Relaxed structures from a DFT study of these cases:
- the reaction O-H* + Ru(EtCp)2 → O-Ru(EtCp)* + EtCpH (Ru(EtCp)2 = bis(ethylcyclopentadienyl)ruthenium) on β-Si3N4(0001) with 6.0 OH and 6.0 NH per nm²
- bis(ethylcyclopentadienyl)ruthenium adsorbed on β-Si3N4(0001) with 6.0 OH and 6.0 NH per nm²

They can include metastable forms and reference structures, such as a clean host or a free molecule. Learned potentials proposed many of the starting structures, and made any amorphous part.

A slab (C14H54N60O9RuSi45), relaxed in r2SCAN+rVV10 with the first 60 atoms held:
183
Lattice="13.1581 0 0 -6.5791 11.3953 0 0 0 30" pbc="T T F"
H 10.907 0.976 6
H 6.859 1.361 6
H 1.971 1.461 6
H 4.328 4.775 6
H 0.28 5.159 6
H 8.55 5.26 6
H -2.251 8.573 6
H 6.859 8.958 6
H 1.971 9.058 6
H 4.546 1.866 6.36
H -0.657 2.727 6.36
H 9.268 3.005 6.359
H -2.033 5.664 6.36
H 5.922 6.525 6.36
H 2.69 6.803 6.359
H 4.546 9.463 6.36
H -0.657 10.323 6.36
H -3.89 10.602 6.359
N 8.772 0 7.197
Si 10.487 0.212 7.197
Si 7.731 1.378 7.197
Si 1.52 2.207 7.197
N -0.203 2.392 7.197
N 4.609 2.426 7.197
N 8.752 2.779 7.197
N 2.193 3.798 7.197
Si 3.908 4.011 7.197
Si 1.152 5.177 7.197
Si 8.099 6.006 7.197
N -1.97 6.225 7.197
N 6.376 6.19 7.197
N 2.173 6.577 7.197
N -4.386 7.597 7.197
Si -2.672 7.809 7.197
Si 7.731 8.975 7.197
Si 1.52 9.804 7.197
N -0.203 9.989 7.197
N 4.609 10.023 7.197
N -4.406 10.375 7.197
N 4.386 0 8.649
N 10.985 1.02 8.649
N 1.97 1.372 8.649
N 6.782 1.406 8.649
Si 5.059 1.591 8.649
Si -1.152 2.42 8.649
Si 9.251 3.586 8.649
N -2.193 3.798 8.649
N 4.406 4.818 8.649
N 0.203 5.205 8.649
N 8.549 5.171 8.649
Si -1.52 5.39 8.649
Si 5.427 6.218 8.649
Si 2.672 7.384 8.649
N 4.386 7.597 8.649
N -2.173 8.617 8.649
N 1.97 8.969 8.649
N 6.782 9.003 8.649
Si 5.059 9.188 8.649
Si -1.152 10.017 8.649
Si -3.908 11.183 8.649
N 8.773 0.008 10.115
Si 10.494 0.203 10.097
Si 7.737 1.394 10.1
Si 1.506 2.208 10.099
N -0.22 2.399 10.099
N 4.612 2.404 10.101
N 8.765 2.792 10.099
N 2.194 3.796 10.121
Si 3.915 3.994 10.101
Si 1.159 5.184 10.096
Si 8.078 6.007 10.095
N -1.966 6.211 10.103
N 6.354 6.194 10.102
N 2.18 6.59 10.099
N 8.768 7.595 10.119
Si -2.671 7.799 10.101
Si 7.738 8.987 10.097
Si 1.516 9.812 10.096
N -0.214 9.983 10.101
N 4.62 10.013 10.097
N -4.393 10.385 10.098
N 10.998 1.005 11.546
N 1.942 1.369 11.549
N 0.212 5.194 11.54
N 8.515 5.171 11.545
N 2.006 9.002 11.54
N 6.798 9.022 11.548
N 6.797 1.432 11.551
Si 5.075 1.581 11.568
Si -1.163 2.415 11.561
Si 9.24 3.602 11.563
N 4.412 4.79 11.553
Si -1.5 5.389 11.565
Si 5.401 6.204 11.564
Si 2.663 7.403 11.561
N -2.184 8.598 11.557
Si 5.076 9.186 11.559
Si -1.149 9.99 11.57
Si -3.908 11.196 11.56
N 10.96 3.804 11.67
N 4.385 7.602 11.656
N -2.188 11.384 11.665
N 2.136 6.527 12.919
N -0.118 9.971 12.93
Si 10.48 0.235 13.013
Si 7.719 1.356 13.023
Si 1.536 2.21 13.017
N -0.17 2.418 12.971
N 4.558 2.442 12.965
N 8.751 2.738 12.973
Si 3.885 4.027 13.028
Si 1.154 5.153 13.005
Si 8.094 6.009 13.003
N -2.009 6.247 12.989
N 6.397 6.217 12.969
Si -2.695 7.826 13.018
Si 7.728 8.95 13.011
Si 1.567 9.822 12.996
N 4.588 10.055 12.969
N -4.401 10.324 12.966
N 8.784 0.018 13.139
N 8.761 7.582 13.145
N 2.188 3.789 13.155
H 4.106 1.82 13.634
H 9.532 2.626 13.621
H -0.464 3.145 13.624
H -2.505 5.614 13.618
H 6.085 6.92 13.637
H 4.12 9.434 13.628
H -3.624 10.227 13.619
H 2.575 6.824 13.782
H -0.604 10.232 13.778
H 1.869 0.412 14.204
H 11.853 1.424 14.224
H 8.447 4.198 14.16
H -0.584 5.741 14.179
H 6.029 9.566 14.232
O 10.941 1.098 14.321
O 6.763 1.347 14.344
O 2.042 1.363 14.319
H 6.024 1.97 14.253
O 0.161 5.125 14.306
H 5.278 5.168 14.264
O 8.605 5.152 14.298
O -2.242 8.787 14.258
O 6.758 8.93 14.327
O 2.175 8.958 14.26
O 4.368 4.845 14.351
H 1.856 9.191 15.139
H 0.071 7.689 15.247
H -2.22 8.448 15.177
H -3.607 6.522 15.907
H -0.637 10.223 15.964
H 9.994 4.189 16.168
H 2.74 6.455 16.223
H -1.484 4.725 16.272
C 0.046 8.087 16.25
H -4.232 9.055 16.579
C -0.314 9.429 16.621
H 0.55 5.369 16.748
C -2.277 4.194 16.803
H 11.2 3.161 16.942
C -3.452 6.977 16.873
H 2.961 5.035 17.231
C 2.537 6.039 17.212
C -3.797 8.316 17.235
C 0.443 7.379 17.431
C 1.032 6.009 17.488
Ru -1.654 8.013 17.61
H 3.062 6.653 17.947
C -2.963 6.3 18.035
C -0.157 9.545 18.034
C -2.573 4.859 18.141
H 0.841 5.573 18.473
C 0.306 8.289 18.527
H 9.769 4.319 18.637
C -3.526 8.478 18.626
H -0.347 10.431 18.619
H -1.707 4.773 18.805
C -3.01 7.239 19.115
H -3.689 9.373 19.204
H 0.523 8.055 19.558
H -2.712 7.035 20.133

A slab (C14H54N60O9RuSi45), relaxed in r2SCAN+rVV10 with the first 60 atoms held:
183
Lattice="13.1581 0 0 -6.5791 11.3953 0 0 0 30" pbc="T T F"
H 10.907 0.976 6
H 6.859 1.361 6
H 1.971 1.461 6
H 4.328 4.775 6
H 0.28 5.159 6
H 8.55 5.26 6
H -2.251 8.573 6
H 6.859 8.958 6
H 1.971 9.058 6
H 4.546 1.866 6.36
H -0.657 2.727 6.36
H 9.268 3.005 6.359
H -2.033 5.664 6.36
H 5.922 6.525 6.36
H 2.69 6.803 6.359
H 4.546 9.463 6.36
H -0.657 10.323 6.36
H -3.89 10.602 6.359
N 8.772 0 7.197
Si 10.487 0.212 7.197
Si 7.731 1.378 7.197
Si 1.52 2.207 7.197
N -0.203 2.392 7.197
N 4.609 2.426 7.197
N 8.752 2.779 7.197
N 2.193 3.798 7.197
Si 3.908 4.011 7.197
Si 1.152 5.177 7.197
Si 8.099 6.006 7.197
N -1.97 6.225 7.197
N 6.376 6.19 7.197
N 2.173 6.577 7.197
N -4.386 7.597 7.197
Si -2.672 7.809 7.197
Si 7.731 8.975 7.197
Si 1.52 9.804 7.197
N -0.203 9.989 7.197
N 4.609 10.023 7.197
N -4.406 10.375 7.197
N 4.386 0 8.649
N 10.985 1.02 8.649
N 1.97 1.372 8.649
N 6.782 1.406 8.649
Si 5.059 1.591 8.649
Si -1.152 2.42 8.649
Si 9.251 3.586 8.649
N -2.193 3.798 8.649
N 4.406 4.818 8.649
N 0.203 5.205 8.649
N 8.549 5.171 8.649
Si -1.52 5.39 8.649
Si 5.427 6.218 8.649
Si 2.672 7.384 8.649
N 4.386 7.597 8.649
N -2.173 8.617 8.649
N 1.97 8.969 8.649
N 6.782 9.003 8.649
Si 5.059 9.188 8.649
Si -1.152 10.017 8.649
Si -3.908 11.183 8.649
N 8.772 0 10.121
Si 10.493 0.2 10.099
Si 7.741 1.392 10.098
Si 1.505 2.209 10.097
N -0.221 2.396 10.101
N 4.614 2.408 10.1
N 8.767 2.791 10.1
N 2.194 3.797 10.115
Si 3.914 3.996 10.097
Si 1.161 5.187 10.098
Si 8.083 6.008 10.097
N -1.963 6.207 10.102
N 6.358 6.199 10.098
N 2.185 6.589 10.101
N -4.387 7.597 10.121
Si -2.665 7.795 10.099
Si 7.74 8.987 10.099
Si 1.504 9.807 10.098
N -0.222 9.994 10.101
N 4.614 10.007 10.1
N -4.393 10.387 10.099
N 1.943 1.373 11.546
N 6.801 1.428 11.549
N 4.419 4.794 11.546
N 8.519 5.174 11.547
N 10.995 0.996 11.551
Si 5.08 1.586 11.563
Si -1.163 2.407 11.566
Si 9.248 3.608 11.563
N 0.224 5.219 11.551
Si -1.496 5.389 11.571
Si 5.412 6.208 11.559
Si 2.662 7.405 11.563
N -2.17 8.594 11.55
N 1.941 8.974 11.55
N 6.799 9.027 11.551
Si 5.078 9.186 11.564
Si -1.167 9.999 11.564
Si -3.914 11.2 11.563
N 4.386 0 11.664
N -2.19 3.8 11.665
N 4.382 7.6 11.661
Si 10.469 0.223 13.016
Si 7.732 1.359 13.016
Si 1.541 2.219 13.01
N -0.164 2.415 12.972
N 4.576 2.444 12.971
N 8.759 2.733 12.968
Si 3.897 4.02 13.012
Si 1.156 5.157 13.016
Si 8.111 6.017 13.011
N 6.408 6.229 12.96
N -1.999 6.254 12.962
N 2.174 6.538 12.974
Si -2.687 7.814 13.019
Si 7.731 8.956 13.019
Si 1.534 9.815 13.017
N -0.169 10.015 12.97
N 4.568 10.042 12.972
N -4.401 10.331 12.971
N 8.772 0 13.145
N 2.203 3.796 13.121
N 8.771 7.596 13.152
H 4.102 1.826 13.63
H 9.531 2.645 13.629
H -0.472 3.121 13.643
H 2.946 6.442 13.634
H 6.1 6.935 13.628
H 4.101 9.421 13.632
H -3.627 10.233 13.629
H -0.478 10.723 13.635
H -2.327 5.641 13.706
H 1.883 0.44 14.237
H 6.021 1.959 14.234
H 8.397 4.219 14.212
H 1.872 8.036 14.245
H 6.022 9.561 14.244
O 10.914 1.09 14.327
O 6.751 1.323 14.32
O 2.074 1.389 14.313
H 11.832 1.401 14.278
O 4.348 4.888 14.319
H 5.268 5.192 14.258
O 8.583 5.167 14.315
O -2.243 8.692 14.325
O 6.749 8.923 14.323
H -1.32 8.984 14.267
O 2.059 8.986 14.322
O 0.243 5.042 14.352
H -0.41 5.713 14.578
H 10.37 3.624 15.664
H 0.268 2.404 15.972
H -3.123 6.296 16.016
C -2.13 4.288 16.207
C -2.305 5.701 16.391
H 6.645 3.007 16.634
H 7.925 4.237 16.612
H 11.994 1.778 16.78
C -0.352 2.504 16.874
C -0.94 3.879 16.894
C -1.216 6.167 17.195
C 7.251 3.667 17.256
C -0.382 5.049 17.503
H -1.063 7.185 17.519
H 6.577 4.377 17.74
H 8.597 2.064 17.778
H 0.873 1.147 18.033
C 0.51 2.174 18.086
H 1.381 2.828 18.141
H 0.521 5.082 18.093
C 8.042 2.863 18.28
Ru -2.378 4.69 18.315
H -0.062 2.295 19.008
H 7.347 2.364 18.966
H 8.157 5.754 19.02
C 9.006 3.681 19.082
C 8.918 5.08 19.381
H 10.513 2.157 19.726
C 10.172 3.182 19.751
C -3.14 5.437 20.219
C -2.363 4.262 20.45
H -2.933 6.422 20.608
H -1.464 4.201 21.044

A slab (C14H54N60O9RuSi45), relaxed in r2SCAN+rVV10 with the first 60 atoms held:
183
Lattice="13.1581 0 0 -6.5791 11.3953 0 0 0 30" pbc="T T F"
H 10.907 0.976 6
H 6.859 1.361 6
H 1.971 1.461 6
H 4.328 4.775 6
H 0.28 5.159 6
H 8.55 5.26 6
H -2.251 8.573 6
H 6.859 8.958 6
H 1.971 9.058 6
H 4.546 1.866 6.36
H -0.657 2.727 6.36
H 9.268 3.005 6.359
H -2.033 5.664 6.36
H 5.922 6.525 6.36
H 2.69 6.803 6.359
H 4.546 9.463 6.36
H -0.657 10.323 6.36
H -3.89 10.602 6.359
N 8.772 0 7.197
Si 10.487 0.212 7.197
Si 7.731 1.378 7.197
Si 1.52 2.207 7.197
N -0.203 2.392 7.197
N 4.609 2.426 7.197
N 8.752 2.779 7.197
N 2.193 3.798 7.197
Si 3.908 4.011 7.197
Si 1.152 5.177 7.197
Si 8.099 6.006 7.197
N -1.97 6.225 7.197
N 6.376 6.19 7.197
N 2.173 6.577 7.197
N -4.386 7.597 7.197
Si -2.672 7.809 7.197
Si 7.731 8.975 7.197
Si 1.52 9.804 7.197
N -0.203 9.989 7.197
N 4.609 10.023 7.197
N -4.406 10.375 7.197
N 4.386 0 8.649
N 10.985 1.02 8.649
N 1.97 1.372 8.649
N 6.782 1.406 8.649
Si 5.059 1.591 8.649
Si -1.152 2.42 8.649
Si 9.251 3.586 8.649
N -2.193 3.798 8.649
N 4.406 4.818 8.649
N 0.203 5.205 8.649
N 8.549 5.171 8.649
Si -1.52 5.39 8.649
Si 5.427 6.218 8.649
Si 2.672 7.384 8.649
N 4.386 7.597 8.649
N -2.173 8.617 8.649
N 1.97 8.969 8.649
N 6.782 9.003 8.649
Si 5.059 9.188 8.649
Si -1.152 10.017 8.649
Si -3.908 11.183 8.649
N 8.772 0.005 10.117
Si 10.492 0.201 10.095
Si 7.739 1.394 10.096
Si 1.506 2.207 10.098
N -0.22 2.394 10.099
N 4.612 2.407 10.1
N 8.763 2.795 10.102
N 2.196 3.795 10.116
Si 3.914 3.997 10.101
Si 1.159 5.181 10.096
Si 8.08 6.009 10.099
N -1.964 6.208 10.101
N 6.354 6.198 10.103
N 2.178 6.589 10.099
N -4.386 7.597 10.122
Si -2.665 7.796 10.098
Si 7.74 8.987 10.098
Si 1.51 9.81 10.098
N -0.217 9.993 10.104
N 4.613 10.009 10.096
N -4.389 10.384 10.099
N 10.991 1.003 11.542
N 1.945 1.367 11.546
N 6.795 1.432 11.547
N 0.212 5.179 11.536
N -2.162 8.594 11.55
N 1.965 8.988 11.549
N 6.795 9.024 11.547
Si 5.074 1.59 11.565
Si -1.163 2.411 11.561
Si 9.242 3.611 11.564
N 4.414 4.793 11.554
N 8.518 5.178 11.552
Si -1.498 5.386 11.566
Si 5.405 6.207 11.568
Si 2.651 7.396 11.568
Si 5.073 9.183 11.557
Si -1.155 9.998 11.571
Si -3.909 11.195 11.562
N 10.961 3.8 11.668
N 4.377 7.6 11.663
N -2.186 11.391 11.673
N 2.114 6.519 12.926
Si 10.468 0.231 13.003
Si 7.727 1.373 13.007
Si 1.536 2.202 13.015
N -0.171 2.401 12.972
N 4.567 2.448 12.971
N 8.75 2.747 12.974
Si 3.882 4.031 13.027
Si 1.144 5.135 13.005
Si 8.109 6.017 13.019
N 6.406 6.22 12.972
N -2.003 6.255 12.967
Si -2.695 7.821 13.013
Si 7.725 8.956 13.014
Si 1.558 9.813 13.011
N -0.154 10.003 12.992
N 4.572 10.052 12.961
N -4.402 10.327 12.967
N 8.768 0.017 13.133
N 2.19 3.779 13.136
N 8.766 7.598 13.147
H 4.093 1.827 13.627
H 9.523 2.649 13.632
H -0.464 3.124 13.629
H 6.091 6.921 13.641
H 4.092 9.427 13.609
H -3.629 10.223 13.625
H -0.444 10.749 13.627
H -2.427 5.633 13.653
H 2.554 6.822 13.786
H 1.872 0.417 14.229
H 11.835 1.407 14.239
H 6.009 1.95 14.229
H 8.443 4.242 14.25
O 2.189 8.944 14.24
H -1.353 9.065 14.209
H 6.011 9.564 14.223
O 10.916 1.096 14.315
O 6.747 1.322 14.317
O 2.055 1.367 14.319
O 0.178 5.034 14.32
H 5.261 5.182 14.271
O 8.629 5.191 14.328
O -2.257 8.718 14.309
O 6.744 8.933 14.321
O 4.351 4.857 14.351
H -0.479 5.738 14.382
H 0.108 7.809 15.099
H 1.896 9.115 15.165
H 4.27 9.742 15.817
H 2.018 11.271 15.762
H 2.245 6.613 16.205
C 0.25 7.637 16.154
C 1.389 7 16.739
H 6.385 10.681 16.736
H 11.691 0.517 16.778
C 1.986 10.932 16.787
C 4.375 9.877 16.897
H -1.634 8.424 17.06
C -0.674 7.95 17.193
C 5.426 10.951 17.184
H 4.708 8.916 17.298
H 6.591 0.31 17.495
C 3.038 10.232 17.465
Ru 1.204 9.02 17.561
C 0.933 11.189 17.714
H 3.713 5.719 17.84
C 1.175 6.91 18.149
H 5.575 11.069 18.259
C -0.099 7.506 18.42
H 3.901 7.257 18.681
C 3.534 6.235 18.784
C 2.623 10.072 18.826
C 1.329 10.659 18.979
C 2.056 6.231 19.15
H 1.713 5.195 19.256
H -0.545 7.6 19.4
H 4.125 5.733 19.552
H 3.198 9.591 19.605
H 0.75 10.691 19.889
H 1.908 6.702 20.126

A slab (C14H54N60O9RuSi45), relaxed in r2SCAN+rVV10 with the first 60 atoms held:
183
Lattice="13.1581 0 0 -6.5791 11.3953 0 0 0 30" pbc="T T F"
H 10.907 0.976 6
H 6.859 1.361 6
H 1.971 1.461 6
H 4.328 4.775 6
H 0.28 5.159 6
H 8.55 5.26 6
H -2.251 8.573 6
H 6.859 8.958 6
H 1.971 9.058 6
H 4.546 1.866 6.36
H -0.657 2.727 6.36
H 9.268 3.005 6.359
H -2.033 5.664 6.36
H 5.922 6.525 6.36
H 2.69 6.803 6.359
H 4.546 9.463 6.36
H -0.657 10.323 6.36
H -3.89 10.602 6.359
N 8.772 0 7.197
Si 10.487 0.212 7.197
Si 7.731 1.378 7.197
Si 1.52 2.207 7.197
N -0.203 2.392 7.197
N 4.609 2.426 7.197
N 8.752 2.779 7.197
N 2.193 3.798 7.197
Si 3.908 4.011 7.197
Si 1.152 5.177 7.197
Si 8.099 6.006 7.197
N -1.97 6.225 7.197
N 6.376 6.19 7.197
N 2.173 6.577 7.197
N -4.386 7.597 7.197
Si -2.672 7.809 7.197
Si 7.731 8.975 7.197
Si 1.52 9.804 7.197
N -0.203 9.989 7.197
N 4.609 10.023 7.197
N -4.406 10.375 7.197
N 4.386 0 8.649
N 10.985 1.02 8.649
N 1.97 1.372 8.649
N 6.782 1.406 8.649
Si 5.059 1.591 8.649
Si -1.152 2.42 8.649
Si 9.251 3.586 8.649
N -2.193 3.798 8.649
N 4.406 4.818 8.649
N 0.203 5.205 8.649
N 8.549 5.171 8.649
Si -1.52 5.39 8.649
Si 5.427 6.218 8.649
Si 2.672 7.384 8.649
N 4.386 7.597 8.649
N -2.173 8.617 8.649
N 1.97 8.969 8.649
N 6.782 9.003 8.649
Si 5.059 9.188 8.649
Si -1.152 10.017 8.649
Si -3.908 11.183 8.649
N 8.772 0 10.12
Si 10.492 0.198 10.098
Si 7.74 1.391 10.098
Si 1.505 2.209 10.098
N -0.22 2.397 10.099
N 4.614 2.408 10.1
N 8.767 2.79 10.097
N 2.193 3.798 10.12
Si 3.914 3.996 10.099
Si 1.162 5.19 10.098
Si 8.083 6.008 10.097
N -1.965 6.208 10.099
N 6.357 6.196 10.101
N 2.187 6.591 10.101
N 8.771 7.597 10.116
Si -2.667 7.796 10.098
Si 7.74 8.988 10.098
Si 1.503 9.806 10.1
N -0.222 9.992 10.102
N 4.613 10.005 10.1
N -4.393 10.388 10.101
N 10.997 0.993 11.55
N 1.941 1.375 11.549
N 8.519 5.172 11.546
N 6.799 9.027 11.55
N 6.802 1.432 11.551
Si 5.081 1.585 11.563
Si -1.166 2.405 11.56
Si 9.247 3.605 11.558
N 4.414 4.793 11.551
N 0.222 5.228 11.55
Si -1.498 5.385 11.561
Si 5.412 6.203 11.564
Si 2.664 7.406 11.566
N -2.168 8.591 11.55
N 1.944 8.977 11.552
Si 5.079 9.185 11.564
Si -1.165 9.999 11.57
Si -3.912 11.2 11.566
N 4.387 0 11.662
N -2.191 3.8 11.655
N 4.385 7.598 11.665
Si 10.471 0.222 13.018
Si 7.737 1.364 13.016
Si 1.531 2.219 13.013
N -0.171 2.425 12.967
N 4.565 2.444 12.967
N 8.771 2.733 12.961
Si 3.888 4.02 13.018
Si 1.152 5.16 13.018
Si 8.112 6.012 13.012
N -2.009 6.237 12.969
N 6.408 6.212 12.972
N 2.178 6.534 12.972
Si -2.689 7.812 13.014
Si 7.735 8.955 13.015
Si 1.53 9.818 13.02
N -0.167 10.01 12.966
N 4.569 10.041 12.972
N -4.397 10.33 12.974
N 8.774 0.002 13.15
N 2.191 3.798 13.149
N 8.767 7.591 13.126
H 4.094 1.817 13.619
H 9.539 2.645 13.626
H -0.476 3.139 13.628
H -2.479 5.617 13.629
H 2.946 6.447 13.637
H 6.107 6.929 13.633
H 4.101 9.42 13.632
H -3.635 10.243 13.65
H -0.521 10.637 13.688
H 1.89 0.424 14.212
H 11.85 1.401 14.242
H 6.044 2.003 14.241
H 8.45 4.234 14.245
H 5.264 5.197 14.245
H -0.562 5.757 14.238
H 6.027 9.554 14.247
O 10.933 1.09 14.321
O 2.042 1.379 14.313
O 6.775 1.371 14.329
O 4.348 4.884 14.324
O 0.17 5.123 14.322
O 8.638 5.184 14.318
H 1.858 8.045 14.264
O -2.305 8.649 14.346
O 6.755 8.916 14.322
O 2.059 8.992 14.328
H -1.397 8.941 14.484
H 4.444 0.839 15.394
C -2.124 11.345 16.003
H 8.527 7.827 16.219
H 0.064 10.889 16.207
C -0.959 10.635 16.442
H -4.303 11.006 16.433
H 2.698 2.385 16.619
C -3.273 10.705 16.564
H -3.194 6.94 16.713
H 1.571 3.647 17.126
C -4.085 7.45 17.085
H 3.302 3.88 17.336
C -1.403 9.561 17.276
C 2.502 3.138 17.383
C -2.831 9.599 17.358
H 8.446 6.713 17.591
H -0.769 8.838 17.769
C -3.706 8.593 18.031
Ru 4.568 0.071 18.159
H 5.313 2.889 18.199
H -4.612 9.087 18.395
H 1.566 1.803 18.796
C 2.411 2.497 18.763
C 4.999 2.089 18.854
H -3.19 8.196 18.91
C 3.645 1.76 19.184
C 5.867 1.173 19.521
H 6.945 1.162 19.462
H 2.198 3.271 19.511
C 3.692 0.631 20.067
C 5.058 0.27 20.275
H 2.832 0.141 20.5
H -1.163 10.854 20.889

A slab (C14H54N60O9RuSi45), relaxed in r2SCAN+rVV10 with the first 60 atoms held:
183
Lattice="13.1581 0 0 -6.5791 11.3953 0 0 0 30" pbc="T T F"
H 10.907 0.976 6
H 6.859 1.361 6
H 1.971 1.461 6
H 4.328 4.775 6
H 0.28 5.159 6
H 8.55 5.26 6
H -2.251 8.573 6
H 6.859 8.958 6
H 1.971 9.058 6
H 4.546 1.866 6.36
H -0.657 2.727 6.36
H 9.268 3.005 6.359
H -2.033 5.664 6.36
H 5.922 6.525 6.36
H 2.69 6.803 6.359
H 4.546 9.463 6.36
H -0.657 10.323 6.36
H -3.89 10.602 6.359
N 8.772 0 7.197
Si 10.487 0.212 7.197
Si 7.731 1.378 7.197
Si 1.52 2.207 7.197
N -0.203 2.392 7.197
N 4.609 2.426 7.197
N 8.752 2.779 7.197
N 2.193 3.798 7.197
Si 3.908 4.011 7.197
Si 1.152 5.177 7.197
Si 8.099 6.006 7.197
N -1.97 6.225 7.197
N 6.376 6.19 7.197
N 2.173 6.577 7.197
N -4.386 7.597 7.197
Si -2.672 7.809 7.197
Si 7.731 8.975 7.197
Si 1.52 9.804 7.197
N -0.203 9.989 7.197
N 4.609 10.023 7.197
N -4.406 10.375 7.197
N 4.386 0 8.649
N 10.985 1.02 8.649
N 1.97 1.372 8.649
N 6.782 1.406 8.649
Si 5.059 1.591 8.649
Si -1.152 2.42 8.649
Si 9.251 3.586 8.649
N -2.193 3.798 8.649
N 4.406 4.818 8.649
N 0.203 5.205 8.649
N 8.549 5.171 8.649
Si -1.52 5.39 8.649
Si 5.427 6.218 8.649
Si 2.672 7.384 8.649
N 4.386 7.597 8.649
N -2.173 8.617 8.649
N 1.97 8.969 8.649
N 6.782 9.003 8.649
Si 5.059 9.188 8.649
Si -1.152 10.017 8.649
Si -3.908 11.183 8.649
N 8.771 0 10.119
Si 10.492 0.198 10.098
Si 7.74 1.391 10.097
Si 1.51 2.212 10.1
N -0.218 2.394 10.101
N 4.614 2.413 10.096
N 8.769 2.789 10.099
N 2.192 3.804 10.12
Si 3.912 3.999 10.094
Si 1.159 5.193 10.098
Si 8.086 6.007 10.099
N -1.967 6.205 10.1
N 6.359 6.194 10.098
N 2.184 6.592 10.102
N -4.384 7.595 10.118
Si -2.665 7.796 10.102
Si 7.738 8.983 10.098
Si 1.5 9.807 10.098
N -0.224 9.995 10.102
N 4.613 10.006 10.1
N -4.4 10.389 10.1
N 10.995 0.994 11.55
N 6.797 1.431 11.547
N 4.414 4.802 11.54
N 8.522 5.168 11.549
N 6.791 8.985 11.54
N 1.968 1.394 11.553
Si 5.076 1.589 11.557
Si -1.156 2.398 11.568
Si 9.248 3.6 11.564
N 0.217 5.231 11.55
Si -1.507 5.387 11.566
Si 5.416 6.211 11.559
Si 2.66 7.408 11.565
N -2.165 8.591 11.554
N 1.938 8.975 11.551
Si 5.079 9.183 11.562
Si -1.174 10.005 11.567
Si -3.921 11.199 11.567
N 4.382 0.006 11.657
N -2.187 3.792 11.671
N 4.38 7.598 11.667
N -4.446 10.322 12.923
Si 10.463 0.222 13.013
Si 7.725 1.359 13.014
Si 1.556 2.219 13.015
N -0.151 2.408 12.975
N 4.573 2.456 12.961
N 8.755 2.731 12.97
Si 3.892 4.03 13
Si 1.147 5.168 13.015
Si 8.116 6.009 13.017
N -2.023 6.244 12.967
N 6.409 6.211 12.971
N 2.17 6.543 12.976
Si -2.697 7.833 13.03
Si 7.727 8.951 13.011
Si 1.527 9.816 13.017
N -0.174 10.018 12.972
N 4.571 10.045 12.971
N 8.765 0 13.137
N 2.193 3.817 13.15
N 8.765 7.588 13.149
H 4.097 1.829 13.611
H 9.526 2.631 13.631
H -0.471 3.133 13.616
H -2.496 5.623 13.623
H 2.944 6.449 13.635
H 6.116 6.941 13.622
H 4.106 9.423 13.633
H -0.487 10.722 13.64
H -4.04 10.643 13.793
H 6.02 1.966 14.243
H 8.447 4.221 14.233
H 5.287 5.218 14.186
H -0.584 5.752 14.217
H 6.024 9.558 14.235
O 10.881 1.099 14.324
O 2.162 1.342 14.253
O 6.744 1.323 14.319
H 11.81 1.368 14.334
O 4.372 4.899 14.298
O 0.154 5.124 14.316
O 8.632 5.171 14.321
H 1.862 8.041 14.254
O 6.748 8.917 14.321
H -1.302 8.972 14.263
O 2.053 8.991 14.325
O -2.212 8.648 14.352
H 2.031 1.637 15.181
H 0.347 0.2 15.658
H -0.168 2.899 15.707
H 3.584 3.32 15.936
H 4.062 0.675 16.354
H 3.279 5.65 16.391
C 0.158 0.813 16.526
C -0.116 2.221 16.547
H 1.617 5.133 16.638
C 3.509 2.791 16.875
C 3.77 1.401 17.099
C 2.469 5.614 17.121
H 10.55 4.035 17.211
H 2.191 6.64 17.37
Ru 1.705 1.845 17.674
H -0.269 4.746 17.759
C 0.125 0.345 17.872
C -0.328 2.626 17.902
C 3.179 3.402 18.127
C -2.283 4.145 18.247
H 6.873 10.723 18.188
C -0.765 3.979 18.358
C 2.894 4.851 18.371
C 3.604 1.144 18.492
H -2.596 5.13 18.596
C -0.171 1.458 18.715
H 10.355 3.389 18.838
H 3.794 5.317 18.79
H 3.729 0.19 18.979
C 3.238 2.372 19.121
H 2.125 4.932 19.145
H -0.448 4.132 19.394
H -0.262 1.433 19.791
H 3.034 2.507 20.173
